Relaxed structures: R-3 MgPSe3(0001) on Pm-3m RbCaF3(110)

4 cells of MgPSe3(0001) on 5 of RbCaF3(110), with [1-210] along [1-10]; the film is strained by +0.2% and −1.8% in the plane and +0.8% along its normal. The learned potential PET-MAD placed the film on the substrate, for up to three pairs of terminations. DFT then relaxed up to 6 Å on each side of the interface, with the rest of the substrate held and the rest of the film rigid, and the same atoms of each slab alone.

The interface (30 Ca, 90 F, 24 Mg, 24 P, 30 Rb and 72 Se atoms), relaxed in r2SCAN+rVV10:
270
Lattice="0 6.2758 0 -22.1883 0 0 0 0 50.4" pbc="T T F"
F -19.967 1.979 6.702
F -15.529 1.979 6.702
F -11.091 1.979 6.702
F -6.654 1.979 6.702
F -2.216 1.979 6.702
F -22.184 5.999 7.601
F -17.747 5.999 7.601
F -13.309 5.999 7.601
F -8.871 5.999 7.601
F -4.434 5.999 7.601
Ca -19.965 0.092 7.725
Ca -15.527 0.092 7.725
Ca -11.089 0.092 7.725
Ca -6.652 0.092 7.725
Ca -2.214 0.092 7.725
Rb -22.185 3.101 7.808
Rb -17.748 3.101 7.808
Rb -13.31 3.101 7.808
Rb -8.873 3.101 7.808
Rb -4.435 3.101 7.808
F -19.969 4.557 9.088
F -15.532 4.557 9.088
F -11.094 4.557 9.088
F -6.656 4.557 9.088
F -2.219 4.557 9.088
F -19.975 1.299 9.536
F -15.537 1.299 9.536
F -11.1 1.299 9.536
F -6.662 1.299 9.536
F -2.224 1.299 9.536
Ca -19.967 3.124 10.825
Ca -15.53 3.124 10.825
Ca -11.092 3.124 10.825
Ca -6.654 3.124 10.825
Ca -2.217 3.124 10.825
F -17.749 3.17 10.847
F -13.311 3.17 10.847
F -8.874 3.17 10.847
F -4.436 3.17 10.847
F 0.001 3.17 10.847
Rb -17.749 6.248 10.919
Rb -13.312 6.248 10.919
Rb -8.874 6.248 10.919
Rb -4.436 6.248 10.919
Rb 0.001 6.248 10.919
F -19.969 1.569 12.417
F -15.532 1.569 12.417
F -11.094 1.569 12.417
F -6.656 1.569 12.417
F -2.219 1.569 12.417
F -19.969 4.707 12.417
F -15.532 4.707 12.417
F -11.094 4.707 12.417
F -6.656 4.707 12.417
F -2.219 4.707 12.417
Ca -19.969 0 13.986
F -17.751 0 13.986
Ca -15.532 0 13.986
F -13.313 0 13.986
Ca -11.094 0 13.986
F -8.875 0 13.986
Ca -6.656 0 13.986
F -4.438 0 13.986
Ca -2.219 0 13.986
F 0 0 13.986
Rb -17.751 3.138 13.986
Rb -13.313 3.138 13.986
Rb -8.875 3.138 13.986
Rb -4.438 3.138 13.986
Rb 0 3.138 13.986
F -19.969 1.569 15.555
F -15.532 1.569 15.555
F -11.094 1.569 15.555
F -6.656 1.569 15.555
F -2.219 1.569 15.555
F -19.969 4.707 15.555
F -15.532 4.707 15.555
F -11.094 4.707 15.555
F -6.656 4.707 15.555
F -2.219 4.707 15.555
Rb -17.751 0 17.124
Rb -13.313 0 17.124
Rb -8.875 0 17.124
Rb -4.438 0 17.124
Rb 0 0 17.124
Ca -19.969 3.138 17.124
F -17.751 3.138 17.124
Ca -15.532 3.138 17.124
F -13.313 3.138 17.124
Ca -11.094 3.138 17.124
F -8.875 3.138 17.124
Ca -6.656 3.138 17.124
F -4.438 3.138 17.124
Ca -2.219 3.138 17.124
F 0 3.138 17.124
F -19.969 1.569 18.693
F -15.532 1.569 18.693
F -11.094 1.569 18.693
F -6.656 1.569 18.693
F -2.219 1.569 18.693
F -19.969 4.707 18.693
F -15.532 4.707 18.693
F -11.094 4.707 18.693
F -6.656 4.707 18.693
F -2.219 4.707 18.693
F -4.437 0.049 20.247
Rb -17.774 3.102 20.205
Rb -13.311 3.093 20.206
Rb -8.853 3.101 20.2
Rb -4.425 3.117 20.201
Rb -0.017 3.114 20.208
F -17.75 0.028 20.267
F -13.314 0.015 20.264
F -8.878 0.033 20.261
Ca -2.219 0.009 20.275
F -0.001 0.041 20.254
Ca -19.971 6.268 20.273
Ca -15.531 6.251 20.269
Ca -11.096 6.254 20.27
Ca -6.657 6.272 20.271
F -6.641 4.443 21.542
F -19.989 4.441 21.553
F -15.534 4.433 21.583
F -11.088 4.437 21.582
F -2.224 4.489 21.588
F -15.52 1.381 22.016
F -11.105 1.396 22.011
F -19.986 1.453 21.986
F -6.654 1.474 21.973
F -2.216 1.514 21.973
Rb -22.172 0.023 23.226
Rb -4.451 0.038 23.195
Rb -8.92 6.252 23.247
Rb -17.709 6.237 23.263
Rb -13.321 6.202 23.289
F -17.761 2.893 23.383
F -13.313 2.872 23.394
F -8.865 2.909 23.414
Ca -19.977 3.249 23.376
Ca -15.535 3.179 23.374
Ca -11.091 3.191 23.378
Ca -6.651 3.268 23.377
Ca -2.224 3.302 23.414
F -4.434 2.968 23.457
F -0.012 2.972 23.454
F -19.927 5.188 24.315
F -6.682 5.23 24.277
F -2.232 5.28 24.345
F -15.531 5.04 24.423
F -11.117 5.066 24.412
Se -19.015 0.531 26.731
Se -7.921 0.499 26.752
Se -4.211 0.455 26.751
Se -0.54 0.482 26.764
Se -15.3 0.625 26.813
Se -11.653 0.627 26.814
Se -2.364 3.533 26.826
Se -20.866 3.59 26.804
Se -6.086 3.577 26.795
Se -17.202 3.683 26.753
Se -13.459 3.733 26.797
Se -9.741 3.652 26.752
P -2.37 5.675 27.309
P -19.003 2.608 27.409
P -7.939 2.582 27.409
P -13.475 5.832 27.392
Mg -4.237 2.541 28.515
Mg -0.511 2.551 28.546
Mg -15.307 2.686 28.518
Mg -11.633 2.678 28.539
Mg -20.862 5.73 28.459
Mg -6.072 5.713 28.473
Mg -17.17 5.786 28.477
Mg -9.781 5.77 28.466
P -2.374 5.696 29.547
P -19.005 2.616 29.624
P -7.933 2.596 29.624
P -13.475 5.821 29.617
Se -20.814 1.533 30.234
Se -6.108 1.536 30.227
Se -2.39 1.506 30.203
Se -17.166 1.596 30.226
Se -9.764 1.566 30.232
Se -19.03 4.726 30.204
Se -7.929 4.707 30.199
Se -4.203 4.667 30.188
Se -0.534 4.693 30.194
Se -15.304 4.768 30.224
Se -11.636 4.781 30.225
Se -13.482 1.632 30.264
Se -15.35 0.577 33.549
Se -4.256 0.577 33.549
Se -20.897 3.715 33.549
Se -9.803 3.715 33.549
Se -19.008 0.549 33.55
Se -7.914 0.549 33.55
Se -11.612 0.563 33.551
Se -0.518 0.563 33.551
Se -17.159 3.701 33.551
Se -13.461 3.687 33.55
Se -6.065 3.701 33.551
Se -2.367 3.687 33.55
P -11.624 2.66 34.164
P -0.53 2.66 34.164
P -17.171 5.798 34.164
P -6.077 5.798 34.164
Mg -19.02 2.66 35.256
Mg -15.324 2.662 35.288
Mg -7.925 2.66 35.256
Mg -4.229 2.662 35.288
Mg -20.871 5.8 35.288
Mg -13.472 5.798 35.256
Mg -9.777 5.8 35.288
Mg -2.378 5.798 35.256
P -11.625 2.662 36.383
P -0.531 2.662 36.383
P -17.172 5.8 36.383
P -6.078 5.8 36.383
Se -20.883 1.633 36.995
Se -17.182 1.621 36.995
Se -13.448 1.606 36.995
Se -9.789 1.633 36.995
Se -6.088 1.621 36.995
Se -2.354 1.606 36.995
Se -18.995 4.744 36.995
Se -7.901 4.744 36.995
Se -15.336 4.771 36.995
Se -11.635 4.759 36.995
Se -4.242 4.771 36.995
Se -0.541 4.759 36.995
Se -19.05 0.606 40.287
Se -15.323 0.601 40.293
Se -11.618 0.59 40.292
Se -7.956 0.606 40.287
Se -4.229 0.601 40.293
Se -0.524 0.59 40.292
Se -20.87 3.739 40.293
Se -17.165 3.728 40.292
Se -13.503 3.743 40.287
Se -9.776 3.739 40.293
Se -6.071 3.728 40.292
Se -2.409 3.743 40.287
P -15.329 2.699 40.907
P -4.235 2.699 40.907
P -20.876 5.837 40.907
P -9.782 5.837 40.907
Mg -19.029 2.699 42.012
Mg -11.634 2.699 42
Mg -7.935 2.699 42.012
Mg -0.539 2.699 42
Mg -17.181 5.836 42
Mg -13.482 5.837 42.012
Mg -6.086 5.836 42
Mg -2.388 5.837 42.012
P -15.333 2.7 43.123
P -4.239 2.7 43.123
P -20.88 5.838 43.123
P -9.786 5.838 43.123
Se -20.881 1.662 43.73
Se -17.163 1.659 43.734
Se -13.499 1.667 43.732
Se -9.787 1.662 43.73
Se -6.069 1.659 43.734
Se -2.405 1.667 43.732
Se -19.046 4.804 43.732
Se -15.334 4.8 43.73
Se -11.616 4.796 43.734
Se -7.952 4.804 43.732
Se -4.24 4.8 43.73
Se -0.522 4.796 43.734

The strained slab of R-3 MgPSe3(0001) alone (24 Mg, 24 P and 72 Se atoms), relaxed in r2SCAN+rVV10:
120
Lattice="0 6.2758 0 -22.1883 0 0 0 0 30.24" pbc="T T F"
Se -19.017 0.516 6.65
Se -15.307 0.513 6.648
Se -11.652 0.527 6.647
Se -7.924 0.517 6.649
Se -4.214 0.511 6.647
Se -0.557 0.523 6.645
Se -20.856 3.648 6.647
Se -17.199 3.662 6.648
Se -9.761 3.651 6.647
Se -6.106 3.662 6.646
Se -2.376 3.655 6.649
Se -13.47 3.657 6.651
P -19.024 2.614 7.259
P -7.93 2.615 7.258
P -13.475 5.755 7.261
P -2.382 5.752 7.258
Mg -15.328 2.62 8.359
Mg -11.625 2.619 8.379
Mg -4.236 2.618 8.357
Mg -0.532 2.616 8.377
Mg -20.876 5.755 8.357
Mg -17.172 5.756 8.378
Mg -9.782 5.757 8.358
Mg -6.079 5.755 8.377
P -19.021 2.62 9.481
P -7.931 2.62 9.48
P -13.475 5.76 9.484
P -2.382 5.758 9.48
Se -20.846 1.569 10.091
Se -17.186 1.587 10.092
Se -13.488 1.585 10.091
Se -9.755 1.569 10.094
Se -6.095 1.588 10.09
Se -2.396 1.582 10.089
Se -19.035 4.72 10.089
Se -15.3 4.709 10.093
Se -11.64 4.727 10.092
Se -7.942 4.72 10.089
Se -4.206 4.708 10.092
Se -0.547 4.724 10.09
Se -19.01 0.549 13.4
Se -7.916 0.549 13.4
Se -15.352 0.577 13.399
Se -11.615 0.563 13.401
Se -4.258 0.577 13.399
Se -0.52 0.563 13.401
Se -20.899 3.715 13.399
Se -17.162 3.7 13.401
Se -13.463 3.687 13.4
Se -9.805 3.715 13.399
Se -6.067 3.7 13.401
Se -2.369 3.687 13.4
P -11.627 2.66 14.014
P -0.532 2.66 14.014
P -17.174 5.798 14.014
P -6.079 5.798 14.014
Mg -19.022 2.66 15.106
Mg -15.326 2.661 15.137
Mg -7.928 2.66 15.106
Mg -4.232 2.661 15.137
Mg -20.873 5.799 15.137
Mg -13.475 5.798 15.106
Mg -9.779 5.799 15.137
Mg -2.381 5.798 15.106
P -11.627 2.661 16.233
P -0.533 2.661 16.233
P -17.174 5.799 16.233
P -6.08 5.799 16.233
Se -20.885 1.633 16.845
Se -17.184 1.621 16.845
Se -13.45 1.606 16.845
Se -9.791 1.633 16.845
Se -6.09 1.621 16.845
Se -2.356 1.606 16.845
Se -18.997 4.744 16.845
Se -7.903 4.744 16.845
Se -15.338 4.771 16.845
Se -11.637 4.759 16.845
Se -4.244 4.771 16.845
Se -0.543 4.759 16.845
Se -19.052 0.605 20.137
Se -15.325 0.601 20.143
Se -11.62 0.59 20.142
Se -7.958 0.605 20.137
Se -4.231 0.601 20.143
Se -0.526 0.59 20.142
Se -20.872 3.739 20.143
Se -17.167 3.728 20.142
Se -13.505 3.743 20.137
Se -9.778 3.739 20.143
Se -6.073 3.728 20.142
Se -2.411 3.743 20.137
P -15.332 2.699 20.757
P -4.237 2.699 20.757
P -20.879 5.837 20.757
P -9.784 5.837 20.757
Mg -19.032 2.699 21.862
Mg -11.636 2.698 21.85
Mg -7.938 2.699 21.862
Mg -0.542 2.698 21.85
Mg -17.183 5.836 21.85
Mg -13.485 5.837 21.862
Mg -6.089 5.836 21.85
Mg -2.391 5.837 21.862
P -15.335 2.7 22.973
P -4.241 2.7 22.973
P -20.883 5.838 22.973
P -9.788 5.838 22.973
Se -20.883 1.662 23.579
Se -17.165 1.658 23.584
Se -13.501 1.666 23.582
Se -9.789 1.662 23.579
Se -6.071 1.658 23.584
Se -2.407 1.666 23.582
Se -19.049 4.804 23.582
Se -15.336 4.8 23.579
Se -11.618 4.796 23.584
Se -7.954 4.804 23.582
Se -4.242 4.8 23.579
Se -0.524 4.796 23.584
